Relaxed point defects in CeB2C2 (P4/mbm)

Each is one defect in a periodic cell, named by the atoms that it adds and removes. Nearby atoms may have rearranged, and its site needn't be the most stable one. Unless it was free, the lattice is the bulk crystal's, which may come from another functional.

One interstitial Ni atom (B8C8Ce4Ni), relaxed in r2SCAN with the lattice free:
21
Lattice="-10.851 -0.0676 0 16.2765 0.1014 3.7982 -16.2427 5.3241 0" pbc="T T T"
B -1.965 0.758 1.766
C -3.606 0.854 1.8
C -6.303 1.812 1.805
B -4.699 1.947 1.826
B -6.168 3.416 1.826
C -4.564 3.551 1.805
C -7.261 4.509 1.8
B -8.901 4.605 1.766
B 3.46 0.792 1.947
C 1.819 0.888 1.912
C -0.877 1.846 1.908
B 0.727 1.981 1.887
B -11.594 3.383 1.887
C -9.989 3.517 1.908
C -12.686 4.475 1.912
B -14.327 4.572 1.947
Ce 5.478 0.054 3.755
Ni 13.539 0.087 3.755
Ce 8.113 2.689 3.755
Ce 2.723 2.809 3.755
Ce -5.493 5.377 3.755
